Relaxed structures: Cmcm YGe(001) on Pmc21 AlGaN2(010) [wurtzite (10-10)]

3 cells of YGe(001) on 4 of AlGaN2(010), with [3-10] along [20-1]; the film is strained by −2.1% and −4.8% in the plane and +2.5% along its normal. The learned potential PET-MAD placed the film on the substrate, for up to three pairs of terminations. DFT then relaxed up to 6 Å on each side of the interface, with the rest of the substrate held and the rest of the film rigid, and the same atoms of each slab alone.

The interface (32 Al, 32 Ga, 18 Ge, 64 N and 18 Y atoms), relaxed in r2SCAN+rVV10:
164
Lattice="6.2829 5.0877 0 -6.2829 5.0877 0 0 0 46.08" pbc="T T F"
N 0 1.965 6.905
N -3.141 7.053 6.905
N 0 7.053 6.905
N 3.142 7.053 6.905
Ga 0 0.17 7.119
Ga -3.142 5.258 7.119
Ga 0 5.258 7.119
Ga 3.141 5.258 7.119
Al -1.57 2.531 7.668
Al 1.572 2.531 7.668
Al -1.57 7.619 7.668
Al 1.572 7.619 7.668
N -4.712 4.422 7.774
N -1.57 4.422 7.774
N 1.571 4.422 7.774
N 4.713 4.422 7.774
N -1.571 1.895 9.509
N 1.57 1.895 9.509
N -1.571 6.983 9.509
N 1.57 6.983 9.509
Al -4.712 5.1 9.593
Al -1.571 5.1 9.593
Al 1.571 5.1 9.593
Al 4.712 5.1 9.593
Ga -0.001 2.53 10.437
N -3.142 4.499 10.419
N 0 4.499 10.419
N 3.141 4.499 10.419
Ga -3.142 7.618 10.437
Ga -0.001 7.618 10.437
Ga 3.141 7.618 10.437
N 0 9.587 10.419
Ga 0 0.002 12.277
N 0 1.963 12.306
Ga -3.142 5.09 12.277
Ga 0 5.09 12.277
Ga 3.142 5.09 12.277
N -3.142 7.051 12.306
N 0 7.051 12.306
N 3.142 7.051 12.306
Al -1.571 2.544 13.178
Al 1.571 2.544 13.178
N -4.712 4.433 13.215
N -1.571 4.433 13.215
N 1.571 4.433 13.215
N 4.712 4.433 13.215
Al -1.571 7.632 13.178
Al 1.571 7.632 13.178
N -1.571 1.889 14.943
N 1.571 1.889 14.943
N -1.571 6.976 14.943
N 1.571 6.977 14.943
Al -4.712 5.088 14.98
Al -1.571 5.088 14.98
Al 1.571 5.088 14.98
Al 4.712 5.088 14.98
Ga -3.142 2.546 15.881
Ga 0 2.546 15.881
Ga 3.142 2.546 15.881
N -3.142 4.507 15.852
N 0 4.507 15.852
N 3.142 4.507 15.852
Ga 0 7.634 15.881
N 0 9.595 15.852
Ga 0 0.002 17.712
N 0 1.963 17.741
Ga -3.142 5.09 17.712
Ga 0 5.09 17.712
Ga 3.142 5.09 17.712
N -3.142 7.051 17.741
N 0 7.051 17.741
N 3.142 7.051 17.741
Al -1.571 2.544 18.613
Al 1.571 2.544 18.613
N -4.712 4.433 18.65
N -1.571 4.433 18.65
N 1.571 4.433 18.65
N 4.712 4.433 18.65
Al -1.571 7.632 18.613
Al 1.571 7.632 18.613
N -1.571 1.889 20.378
N 1.571 1.889 20.378
Al -4.712 5.088 20.415
Al -1.571 5.088 20.415
Al 1.571 5.088 20.415
Al 4.712 5.088 20.415
N -1.571 6.976 20.378
N 1.571 6.977 20.378
Ga -3.142 2.546 21.316
Ga 0 2.546 21.316
Ga 3.142 2.546 21.316
N -3.142 4.507 21.287
N 0 4.507 21.287
N 3.142 4.507 21.287
Ga 0 7.634 21.316
N 0 9.595 21.287
Ga -0.01 5.099 23.126
Ga 3.15 5.1 23.125
N -0.008 1.953 23.16
Ga -3.143 5.081 23.155
N -3.135 7.041 23.16
N -0.002 7.056 23.191
N 3.142 7.056 23.192
Ga 0.001 10.169 23.155
Al 1.57 2.534 24.004
N 1.571 4.427 24.015
Al -1.557 2.548 24.055
N -4.713 4.437 24.096
N -1.556 4.437 24.079
N 4.696 4.437 24.078
Al -1.586 7.635 24.054
Al 1.57 7.647 24.065
N -1.538 1.889 25.843
N 1.57 1.885 25.751
Al 1.571 5.063 25.751
N -1.607 6.977 25.841
Al -4.714 5.083 25.894
Al -1.531 5.074 25.857
Al 4.67 5.073 25.855
N 1.569 6.967 25.863
N -3.109 4.501 26.712
N -0.035 9.588 26.712
Ga -3.115 2.551 26.774
Ga 0.055 2.587 26.751
Ga 3.085 2.588 26.752
N 0.057 4.521 26.752
N 3.084 4.522 26.756
Ga -0.029 7.639 26.773
Y 1.56 5.097 28.622
Y 5.725 5.059 28.847
Y -2.613 5.058 28.852
Ge 1.558 2.144 28.959
Ge -2.622 2.197 29.19
Ge -0.547 7.283 29.185
Ge -4.728 5.647 30.913
Ge -0.487 5.613 30.987
Ge 3.602 5.612 30.988
Y -0.522 2.806 31.081
Y -2.647 7.894 31.079
Y 1.556 7.897 31.124
Ge -2.622 2.318 33.117
Ge 1.557 2.32 33.12
Y -2.634 5.128 33.055
Y 1.556 5.112 33.076
Y 5.747 5.128 33.056
Ge -0.548 7.406 33.117
Y -0.538 2.801 35.09
Ge -4.727 5.636 35.063
Ge -0.538 5.636 35.063
Ge 3.65 5.636 35.063
Y -2.632 7.888 35.09
Y 1.556 7.888 35.09
Y -2.631 5.103 37.113
Y 1.558 5.103 37.113
Y 5.747 5.103 37.113
Ge -2.633 2.27 37.153
Ge 1.556 2.27 37.153
Ge -0.539 7.358 37.153
Y -0.538 2.803 39.157
Ge -4.725 5.822 39.172
Ge -0.536 5.822 39.172
Ge 3.652 5.822 39.172
Y -2.632 7.89 39.157
Y 1.557 7.89 39.157

The strained slab of Cmcm YGe(001) alone (18 Ge and 18 Y atoms), relaxed in r2SCAN+rVV10:
36
Lattice="6.2829 5.0877 0 -6.2829 5.0877 0 0 0 24" pbc="T T F"
Ge -2.641 2.17 6.915
Ge 1.548 2.17 6.915
Ge -0.546 7.258 6.915
Y -2.64 5.2 6.964
Y 1.548 5.2 6.964
Y 5.737 5.2 6.964
Y -0.546 2.908 8.983
Ge -4.735 5.774 8.951
Ge -0.546 5.774 8.951
Ge 3.643 5.774 8.951
Y -2.64 7.996 8.983
Y 1.548 7.996 8.983
Ge -2.64 2.381 11.015
Ge 1.548 2.381 11.015
Y -2.64 5.188 10.983
Y 1.548 5.188 10.983
Y 5.737 5.188 10.983
Ge -0.546 7.468 11.015
Y -0.546 2.88 13.008
Ge -4.735 5.714 12.981
Ge -0.546 5.714 12.981
Ge 3.642 5.714 12.981
Y -2.64 7.967 13.008
Y 1.548 7.967 13.008
Y -2.639 5.182 15.031
Y 1.55 5.182 15.031
Y 5.738 5.182 15.031
Ge -2.641 2.349 15.071
Ge 1.547 2.349 15.071
Ge -0.547 7.436 15.071
Y -0.546 2.882 17.075
Ge -4.733 5.901 17.09
Ge -0.545 5.901 17.09
Ge 3.644 5.901 17.09
Y -2.64 7.969 17.075
Y 1.549 7.969 17.075
